Relaxed surfaces of Zr2GeO6 (P321)

Miller indices refer to the conventional cell with roughly a = 8.7 Å, c = 4.7 Å. A slab's termination, or an adsorbate's site, needn't be the most stable one. Unless it was free, the lattice is the bulk crystal's, which may come from another functional.

A (11-21) slab (12 Ge, 72 O and 24 Zr atoms), relaxed in r2SCAN with the first 44 atoms held:
108
Lattice="9.8675 0 0 -1.3937 9.7686 0 0 0 27.5706" pbc="T T F"
Ge 7.283 0.812 11.439
Ge -0.203 7.35 11.469
O 2.744 2.168 11.604
O -0.617 5.517 11.705
O 5.349 8.789 11.745
Zr 7.557 4.413 11.846
Zr 3.302 8.104 11.846
O 1.512 6.937 12.167
O 8.925 0.339 12.254
Zr 0.942 1.086 12.275
O 5.448 3.905 12.255
Zr 4.617 2.058 12.376
Zr 1.385 4.862 12.376
O 6.471 6.079 12.804
Zr 6.977 8.044 12.822
O 0.443 3.082 12.933
O 2.744 9.736 12.911
O 6.582 1.36 13.111
Ge 4.72 5.441 13.06
O -0.853 7.769 13.201
O 3.096 4.565 13.425
O 4.119 7.124 13.647
O 7.945 3.964 13.924
O 1.795 0.644 14.06
O 0.417 5.283 14.318
O 4.058 2.106 14.389
O 6.442 8.807 14.624
Ge 3.551 0.302 14.681
Ge -0.225 3.533 14.651
O 5.104 4.889 14.816
O 1.743 8.237 14.916
O 9.102 1.741 14.957
Zr 7.055 1.056 15.058
Zr 0.049 7.134 15.058
O 3.872 9.658 15.379
O 1.418 3.059 15.466
Zr 3.302 3.806 15.487
O 7.808 6.626 15.467
Zr 6.977 4.779 15.588
Zr 3.745 7.582 15.588
Zr 0.864 0.996 16.034
O -1.037 8.8 16.016
O 6.498 2.688 16.123
O 2.803 5.803 16.145
O 1.945 8.265 7.618
O 5.51 0.228 7.819
O 5.671 4.416 7.924
O 7.581 6.659 7.893
O 7.214 2.315 8.157
O 2.802 5.712 8.311
Ge 3.539 8.441 8.338
O 1.112 3.136 8.371
O -1.172 9.298 8.371
Ge 7.226 5.061 8.452
O 8.82 4.328 8.622
Zr 5.357 1.991 8.693
O 4.985 7.452 8.667
Zr 0.97 5.224 8.771
O 3.044 1.129 8.949
Zr 0.72 9.081 9.043
Zr 8.971 2.212 9.079
Zr 7.159 8.259 9.088
Zr 4.431 5.385 9.391
O 3.922 3.382 9.52
O 0.353 6.962 9.681
O 7.984 0.374 9.776
Ge 2.257 2.561 9.759
O 2.849 8.565 9.99
O 6.606 5.21 10.135
O 0.698 1.698 10.315
O 1.665 4.369 10.45
O 5.652 1.388 10.664
O 7.881 7.688 10.848
O 8 2.632 10.949
O 0.285 9.117 11.137
O 4.076 6.067 11.335
Ge 7.132 8.165 16.282
O 2.919 0.714 16.418
O 8.945 4.074 16.353
O 5.464 7.252 16.644
O 7.885 0.064 16.881
O 0.453 6.761 17.067
O 4.044 3.192 17.28
O 2.858 8.025 17.539
O 6.397 4.79 17.602
O 0.385 1.751 17.777
Ge 2.175 6.277 17.913
Ge 5.982 2.985 18.049
O 7.506 7.648 18.03
Zr 3.793 0.141 18.128
O 1.609 4.518 18.075
O 5.589 1.087 18.337
Zr -0.437 3.798 18.399
Zr 5.628 6.587 18.567
O 7.675 2.53 18.68
O 3.794 5.754 18.719
Zr -0.389 7.297 18.809
O 0.341 9.33 18.821
Zr 7.638 0.33 18.858
Zr 3.152 3.597 19.118
O 8.796 5.444 19.26
Ge 0.998 1.175 19.392
O 2.92 1.56 19.386
O 1.416 6.843 19.45
O 5.367 8.372 19.432
O 5.098 3.517 19.56
O 9.332 0.395 19.93
O 0.872 2.902 19.935

A (10-10) slab (6 Ge, 36 O and 12 Zr atoms), relaxed in r2SCAN:
54
Lattice="4.8257 0 0 0 8.607 0 0 0 29.2615" pbc="T T F"
O 1.84 1.43 7.511
O 1.244 4.391 7.518
O 1.326 7.369 7.611
Zr 0.201 5.929 8.206
Ge 2.319 0.037 8.486
Zr 2.256 3.062 8.603
O 3.452 7.255 9.059
O 3.541 1.322 9.288
O 3.749 4.384 9.29
O 1.011 5.635 10.041
O 1.327 8.512 10.016
O 1.05 2.895 10.197
Zr 4.757 1.083 10.9
Ge 4.772 4.268 10.867
Zr 2.453 6.815 10.903
O 3.797 2.876 11.608
O 3.764 5.565 11.772
O 3.466 8.441 11.846
O 1.025 4.429 12.427
O 1.332 1.333 12.604
O 1.329 7.214 12.618
Zr 2.377 3.054 13.05
Ge 2.377 8.594 13.402
Zr 0.009 5.902 13.708
O 3.476 1.384 14.062
O 3.507 4.306 14.297
O 3.472 7.309 14.273
O 1.318 0.003 14.965
O 1.354 3.006 14.988
O 1.35 5.688 15.199
Zr 4.817 1.598 15.554
Ge 2.448 4.29 15.86
Zr 2.449 7.358 16.212
O 3.497 2.91 16.643
O 3.494 5.637 16.658
O 3.801 0.125 16.835
O 1.36 4.138 17.416
O 1.062 1.261 17.49
O 1.029 7.179 17.654
Zr 2.372 2.511 18.358
Zr 0.069 5.387 18.362
Ge 0.054 8.571 18.394
O 3.775 7.199 19.064
O 3.814 1.331 19.22
O 3.499 4.209 19.246
O 1.077 0.081 19.972
O 1.285 5.625 19.974
O 1.374 2.951 20.202
Zr 2.57 7.365 20.658
Ge 2.507 4.34 20.775
Zr 4.625 1.625 21.055
O 3.581 0.087 21.743
O 3.5 3.066 21.65
O 2.986 5.733 21.751

A (21-30) slab (12 Ge, 72 O and 24 Zr atoms), relaxed in r2SCAN with the first 41 atoms held:
108
Lattice="4.8257 0 0 0 22.7719 0 0 0 26.1372" pbc="T T F"
O 3.506 7.517 11.011
Zr 2.413 9.293 11.146
Zr 0 16.88 11.131
O 1.356 5.875 11.239
O 3.506 15.17 11.16
Zr 0 12.218 11.443
O 1.356 13.722 11.375
O 1.32 21.052 11.379
Zr 2.413 3.961 11.563
Ge 2.39 19.519 11.694
O 3.78 2.536 12.027
O 3.78 10.407 12.148
O 3.469 18.02 12.115
O 1.045 1.255 12.273
Zr 2.413 22.531 12.372
Zr 0 6.687 12.507
O 1.045 8.63 12.49
O 1.356 16.187 12.468
Ge 2.435 14.639 12.633
O 3.469 20.633 12.781
O 3.506 13.098 12.91
O 3.469 5.264 13.003
O 1.045 11.261 13.135
O 1.32 19.025 13.179
O 1.32 3.84 13.34
Ge 0 9.759 13.572
O 3.78 8.203 13.723
O 3.506 15.649 13.829
Zr 0 2.241 13.948
O 3.506 0.531 13.977
Zr 2.413 17.425 13.963
O 1.356 14.008 14.056
O 1.32 6.413 14.196
O 1.356 21.855 14.192
Zr 0 20.351 14.26
Zr 2.413 12.094 14.381
Ge 2.39 4.88 14.511
O 3.78 10.668 14.844
O 3.469 3.381 14.932
O 3.78 18.54 14.966
O 1.045 9.387 15.091
O 1.076 17.402 7.406
O 1.279 2.561 7.604
O 0.887 9.887 7.583
O 3.661 15.032 7.927
Ge 4.783 16.315 8.198
O 3.583 22.328 8.16
O 3.548 7.066 8.319
O 1.661 12.66 8.357
O 1.089 20.315 8.374
Zr 2.423 1.105 8.487
O 1.362 5.447 8.585
Ge 1.757 10.977 8.645
Zr 0.233 3.922 8.658
Zr 4.633 8.612 8.726
Zr 2.059 18.64 8.734
O 3.206 10.008 9.198
O 3.805 17.476 9.152
O 3.755 2.278 9.357
Zr 2.56 14.179 9.462
O 1.013 15.751 9.525
Zr 4.706 21.33 9.569
O 1.041 0.456 9.724
Ge 2.456 6.416 9.678
O 1.391 7.968 9.727
O 3.733 12.654 9.944
O 3.505 4.906 10.038
O 3.348 19.93 10.096
O 1.064 3.074 10.324
O 1.021 10.653 10.283
O 1.293 18.429 10.538
Ge 4.8 1.585 10.79
O 3.721 0.103 10.884
Zr 2.38 7.898 15.107
O 1.267 1.52 15.343
Zr 4.82 14.886 15.258
Ge 2.41 0.028 15.408
O 1.088 16.805 15.369
O 3.458 6.036 15.562
O 3.605 21.322 15.695
O 3.525 13.378 15.806
O 1.283 4.422 16.057
O 1.009 19.465 16.175
O 1.569 11.828 16.415
O 3.735 16.314 16.46
O 3.45 1.119 16.552
Ge 0.023 17.904 16.574
O 3.464 8.718 16.72
O 1.459 22.067 16.832
Zr 2.295 2.851 16.921
O 1.293 7.098 16.942
Zr 0.183 10.258 16.902
O 1.104 14.506 16.855
Zr 4.548 5.651 17.139
Zr 2.726 20.291 17.22
Ge 2.808 12.817 17.366
Zr 0.011 0.269 17.707
Zr 2.235 15.836 17.676
O 3.598 18.654 17.663
O 3.707 3.988 17.758
O 3.847 11.473 17.851
Ge 2.398 8.012 18.011
O 0.97 17.271 18.008
O 1.126 1.871 18.21
O 1.327 9.355 18.356
O 3.736 21.597 18.473
O 3.508 6.813 18.591
O 2.9 14.05 18.579

A (11-20) slab (9 Ge, 54 O and 18 Zr atoms), relaxed in r2SCAN with the first 36 atoms held:
81
Lattice="4.8257 0 0 0 14.9077 0 0 0 28.1865" pbc="T T F"
O 1.045 1.557 11.803
O 3.78 13.351 11.803
Ge 0 0 11.949
O 3.506 3.404 11.93
Ge 2.435 4.969 11.949
Ge 2.39 9.938 11.949
O 1.32 11.504 11.93
O 1.356 6.52 12.08
O 3.469 8.387 12.08
Zr 2.413 2.14 13.184
O 1.356 4.081 13.227
O 3.469 10.827 13.227
Zr 2.413 12.768 13.184
O 3.506 5.735 13.315
O 1.32 9.172 13.315
O 3.78 0.652 13.37
O 1.045 14.255 13.37
Zr 2.413 7.454 13.782
Zr 0 4.638 14.627
Zr 0 10.27 14.627
O 3.469 3.147 14.844
O 1.356 11.76 14.844
O 1.32 1.685 14.907
O 3.506 13.223 14.907
O 1.045 6.549 14.977
O 3.78 8.358 14.977
Zr 0 0 15.201
O 3.78 5.897 16.107
O 1.045 9.011 16.107
O 1.32 4.05 16.233
O 3.506 10.858 16.233
Ge 2.39 2.485 16.253
Ge 0 7.454 16.253
Ge 2.435 12.423 16.253
O 3.469 0.933 16.383
O 1.356 13.974 16.383
O 3.703 6.244 7.382
O 1.123 8.664 7.382
Ge 0 7.454 7.931
O 3.747 3.56 8.84
O 1.078 11.348 8.84
Zr 2.727 5.213 8.9
Zr 2.099 9.695 8.9
O 1.258 1.527 9.005
O 3.568 13.381 9.005
O 1.008 6.558 9.102
O 3.818 8.35 9.102
Zr 2.413 0 9.593
Zr 0.143 2.722 10.195
Zr 4.683 12.186 10.195
O 1.469 4.273 10.453
O 3.356 10.635 10.453
O 3.513 5.856 10.601
O 1.312 9.052 10.601
O 3.763 0.928 10.689
O 1.063 13.98 10.689
Zr 0 7.454 10.941
Zr 2.346 5.34 17.402
Zr 2.48 9.568 17.402
O 3.462 3.446 17.504
O 1.363 11.462 17.504
O 1.311 1.747 17.682
O 1.003 6.787 17.684
O 3.822 8.121 17.684
O 3.514 13.161 17.682
Zr 2.413 0 18.174
Zr 4.56 2.752 18.966
O 1.27 4.242 19.042
O 3.555 10.666 19.042
Zr 0.265 12.156 18.966
O 3.388 5.957 19.162
O 1.438 8.951 19.162
O 3.718 1.028 19.289
O 1.107 13.88 19.289
Zr 0 7.454 19.594
Ge 2.324 4.984 20.271
Ge 2.502 9.924 20.271
O 3.466 3.717 20.606
O 1.359 11.19 20.606
O 1.207 6.272 20.775
O 3.619 8.636 20.775

A (21-30) slab (12 Ge, 72 O and 24 Zr atoms), relaxed in r2SCAN with the first 40 atoms held:
108
Lattice="4.8257 0 0 0 22.7719 0 0 0 26.9984" pbc="T T F"
O 1.32 10.347 11.384
Ge 0 16.266 11.616
O 3.78 14.709 11.767
O 3.506 22.156 11.873
Zr 2.413 1.16 12.007
O 3.506 7.037 12.021
Zr 0 8.747 11.992
O 1.356 20.514 12.1
O 1.356 5.589 12.236
O 1.32 12.92 12.24
Zr 0 4.085 12.304
Zr 2.413 18.6 12.424
Ge 2.39 11.386 12.555
O 3.78 17.175 12.888
O 3.78 2.274 13.01
O 3.469 9.887 12.976
O 1.045 15.894 13.135
Zr 2.413 14.398 13.233
O 1.356 8.054 13.329
O 1.045 0.497 13.352
Zr 0 21.326 13.369
Ge 2.435 6.506 13.494
O 3.469 12.5 13.642
O 3.506 4.965 13.771
O 3.469 19.903 13.864
O 1.045 3.128 13.996
O 1.32 10.892 14.04
O 1.32 18.479 14.201
Ge 0 1.627 14.433
O 3.78 0.07 14.584
O 3.506 7.517 14.69
Zr 2.413 9.293 14.824
O 3.506 15.17 14.838
Zr 0 16.88 14.809
O 1.356 5.875 14.917
Zr 0 12.218 15.121
O 1.356 13.722 15.053
O 1.32 21.052 15.057
Zr 2.413 3.961 15.242
Ge 2.39 19.519 15.372
O 0.949 22.166 7.557
O 3.758 19.274 7.82
Zr 2.413 20.816 7.862
O 1.103 9.316 8.269
O 1.227 17.194 8.412
O 1.315 2.128 8.586
O 3.698 6.937 8.769
Ge 4.801 8.233 9.041
O 3.575 14.229 9.009
Zr 0.234 0.598 9.068
O 1.68 4.722 9.248
O 1.103 12.229 9.211
O 3.434 21.784 9.189
Zr 2.391 15.783 9.295
Zr 0.032 18.537 9.313
O 1.407 20.105 9.408
Zr 2.089 10.58 9.59
Ge 2.281 3.133 9.738
O 3.486 1.761 10.035
O 3.816 9.356 10.024
O 3.739 16.934 10.193
Zr 2.541 6.162 10.309
O 1.025 7.652 10.379
Zr 4.699 13.237 10.414
O 1.057 15.113 10.561
O 1.349 22.644 10.556
Ge 2.472 21.128 10.744
O 3.586 4.321 10.765
O 3.502 19.607 10.933
O 3.365 11.819 10.952
O 1.056 17.734 11.186
O 1.323 2.725 11.253
O 3.785 2.545 15.721
O 3.867 10.445 15.783
O 3.426 18.021 15.785
Zr 2.334 22.562 15.942
O 0.973 1.234 15.984
O 1.174 8.663 16.22
O 1.228 16.126 16.233
Ge 2.415 14.659 16.271
Zr 0.115 6.769 16.422
O 3.426 20.701 16.436
O 3.526 5.257 16.636
O 3.659 13.18 16.601
O 1.25 19.068 16.92
O 1.206 11.195 17.047
O 1.396 3.633 17.075
Ge 4.816 9.775 17.216
O 3.428 15.77 17.408
O 4.048 8.185 17.513
O 3.338 0.678 17.589
Zr 4.764 2.26 17.719
O 1.494 13.889 17.695
Zr 2.272 17.512 17.775
O 1.212 21.75 17.786
Ge 2.462 4.796 17.999
Zr 4.475 20.338 18.035
O 1.316 6.079 18.106
Zr 2.797 12.171 18.162
O 3.944 10.668 18.522
Zr 0.033 14.923 18.513
O 3.665 18.655 18.638
O 3.572 3.606 18.709
Ge 2.248 22.73 18.846
O 1.139 1.307 19.112
O 1.103 16.516 19.06
O 3.763 13.521 19.371
O 3.387 21.545 19.436

A (12-31) slab (15 Ge, 90 O and 30 Zr atoms), relaxed in r2SCAN with the first 54 atoms held:
135
Lattice="9.8675 0 0 -0.9663 12.8956 0 0 0 28.3285" pbc="T T F"
O 4.763 8.572 11.812
O 1.976 0.223 11.94
Zr 8.482 6.138 11.996
Ge 2.563 2.015 12.12
O -0.417 8.109 12.248
O 3.213 3.776 12.388
O 6.09 12.496 12.366
O 4.319 1.426 12.515
Ge 5.147 6.87 12.514
O 7.065 9.975 12.608
Zr 5.25 3.423 12.694
O 0.617 5.526 12.706
Zr 8.926 2.456 12.839
Ge 7.732 11.725 12.908
Zr 4.206 12.581 13.109
O 3.397 6.67 13.172
O 9.399 0.542 13.31
O 5.786 5.284 13.299
O -0.437 11.038 13.401
O 6.879 2.414 13.529
O 2.059 9.37 13.486
O 2.056 1.88 13.943
Zr -0.049 9.007 14.028
O 4.411 10.592 14.042
O 8.356 6.11 14.082
O 5.749 7.6 14.14
Zr 0.53 12.766 14.069
O 2.403 12.007 14.245
O 9.483 3.658 14.373
Zr 6.122 9.573 14.429
Ge 0.203 5.449 14.553
O 7.091 11.544 14.681
O 4.696 3.036 14.799
O 0.853 7.211 14.821
O 1.959 4.86 14.948
Ge 2.787 10.305 14.947
O 5.671 0.514 15.041
Zr 2.89 6.857 15.127
O 8.124 8.961 15.139
Ge 6.338 2.264 15.341
Zr 6.566 5.891 15.272
Zr 2.812 3.121 15.542
O 1.037 10.104 15.605
O 7.039 3.977 15.743
O 3.426 8.719 15.732
O 8.036 1.577 15.834
O -0.301 12.805 15.919
O 4.519 5.849 15.962
O -0.304 5.315 16.376
O 3.018 1.132 16.475
Zr 9.004 3.305 16.502
O 5.996 9.544 16.515
Zr 7.458 12.442 16.461
O 3.389 11.035 16.573
O 0.79 5.521 7.322
O 2.193 3.136 7.849
Ge 2.305 4.88 8.039
O 3.557 6.048 8.082
O 4.898 3.855 8.318
Zr 9.362 5.284 8.773
O 6.942 1.856 8.912
O 9.267 3.32 9.107
O 7.303 4.895 9.084
O 5.946 7.657 9.078
Zr 4.881 2.204 9.2
Zr 5.303 5.821 9.152
O 1.933 12.199 9.181
O 0.454 0.529 9.255
Zr 1.169 2.334 9.457
O 5.468 0.056 9.72
O 3.664 9.879 9.675
O 6.285 10.936 9.709
O 1.573 4.842 9.767
Ge 3.41 11.581 9.839
O 8.474 9.054 9.882
Ge 7.598 3.192 9.999
O -0.467 6.673 10.159
Zr 6.579 12.842 10.188
O 3.095 2.113 10.288
Zr 6.528 9.093 10.408
Zr 0.327 11.996 10.453
Ge 0.104 8.437 10.59
O 5.824 3.238 10.748
O 0.959 10.006 10.704
O 1.831 7.614 10.887
O 4.391 5.891 10.989
O 8.146 1.773 11.057
O 8.255 11.957 11.142
O 8.245 4.199 11.501
Zr 2.918 9.28 11.544
O 0.888 2.619 11.564
Zr 2.306 5.579 11.604
O 6.774 7.065 11.611
O 3.256 11.425 11.651
O 0.965 2.518 16.499
O 7.261 6.963 16.841
Zr 4.749 0.129 16.871
Ge 7.705 8.983 17.094
O 5.666 2.092 17.151
Ge 1.328 0.881 17.302
O 2.285 6.5 17.27
O 8.415 10.692 17.313
O 3.212 3.961 17.44
O -0.323 8.4 17.536
Zr 0.719 10.31 17.558
O 5.808 12.453 17.556
Ge 3.97 5.789 17.808
Zr 0.347 6.508 17.839
Zr 4.208 9.414 17.856
O 9.477 0.681 18.073
O 8.05 3.404 18.242
O 5.598 5.003 18.152
O 1.114 12.296 18.24
O 4.706 7.435 18.274
O 2.205 9.404 18.408
O 1.769 1.859 18.807
Zr 6.691 6.648 18.835
O 7.152 8.553 18.769
Zr 5.959 2.987 19.045
O 0.595 4.6 18.965
O 3.724 12.891 19.039
O 4.92 10.629 19.233
Zr 2.463 3.811 19.288
O 8.665 6.106 19.267
Ge 5.547 12.332 19.351
O 3.386 5.481 19.534
O 6.883 1.333 19.71
Ge 8.713 4.24 19.703
Zr 2.874 0.61 19.865
O 3.948 2.479 20.019
Zr 9.242 0.867 20.086
O 6.98 4.413 20.248
O 7.077 12.147 20.252
O 9.331 2.842 20.62
O 1.194 0.299 20.873
